Relaxed point defects in PtB (R-3m)

Each is one defect in a periodic cell, named by the atoms that it adds and removes. Nearby atoms may have rearranged, and its site needn't be the most stable one. Unless it was free, the lattice is the bulk crystal's, which may come from another functional.

P in place of one B atom (B35PPt36), relaxed in r2SCAN:
72
Lattice="7.6975 0.8888 5.6706 3.079 7.1106 -5.6706 0 8.8883 5.6706" pbc="T T T"
Pt 4.63 7.991 -4.006
Pt 1.54 4.417 -1.651
Pt 6.18 7.126 -1.665
Pt 4.645 9.781 -1.657
Pt 3.067 12.451 -1.638
Pt 3.079 7.108 -1.534
B 3.076 3.551 -0.469
B 1.434 6.161 -0.499
B 4.725 6.164 -0.503
B 7.719 6.224 -0.504
B 6.175 8.894 -0.493
B 3.077 9.008 -0.504
B 4.627 11.575 -0.512
B 3.078 14.232 -0.486
B 1.512 4.374 0.483
B 4.642 4.373 0.471
B 6.239 7.121 0.468
B 9.272 7.121 0.48
B 4.668 9.84 0.473
B 7.718 9.775 0.489
B 3.074 12.462 0.492
B 6.18 12.465 0.458
B 4.625 15.115 0.477
P 3.077 7.112 0.786
Pt 6.179 3.507 1.643
Pt 7.756 6.218 1.642
Pt 6.171 8.893 1.639
Pt 4.644 11.61 1.635
Pt 7.693 11.551 1.637
Pt 6.155 14.225 1.632
Pt 3.079 3.554 1.663
Pt 1.317 6.107 1.705
Pt 4.834 6.1 1.701
Pt 9.244 8.887 1.667
Pt 3.075 9.139 1.701
Pt 3.097 14.23 1.662
Pt 4.642 2.658 4.022
Pt 7.692 2.657 4.016
Pt 3.094 5.318 4.002
Pt 6.175 5.319 4.021
Pt 1.52 8.015 4.013
Pt 4.626 8.019 3.995
Pt 7.684 8.013 4.005
Pt 3.066 10.673 4.031
Pt 6.151 10.671 4
Pt 9.214 10.676 4.011
Pt 4.608 13.312 4.01
Pt 7.69 13.342 4.005
B 3.076 7.115 5.14
B 6.17 1.765 5.193
B 4.626 4.437 5.169
B 7.69 4.417 5.189
B 6.135 7.105 5.155
B 1.529 9.777 5.191
B 4.614 9.784 5.17
B 7.681 9.782 5.172
B 6.166 12.433 5.166
B 9.219 12.462 5.177
B 4.588 8.005 6.122
B 7.613 8.005 6.134
B 6.143 10.641 6.137
B 9.181 10.726 6.141
B 7.688 13.334 6.141
B 7.706 2.637 6.157
B 6.157 5.316 6.154
B 3.074 10.669 6.165
Pt 7.671 4.397 7.329
Pt 6.093 7.1 7.303
Pt 4.603 9.766 7.311
Pt 7.682 9.771 7.31
Pt 9.22 12.488 7.323
Pt 6.164 8.89 9.678
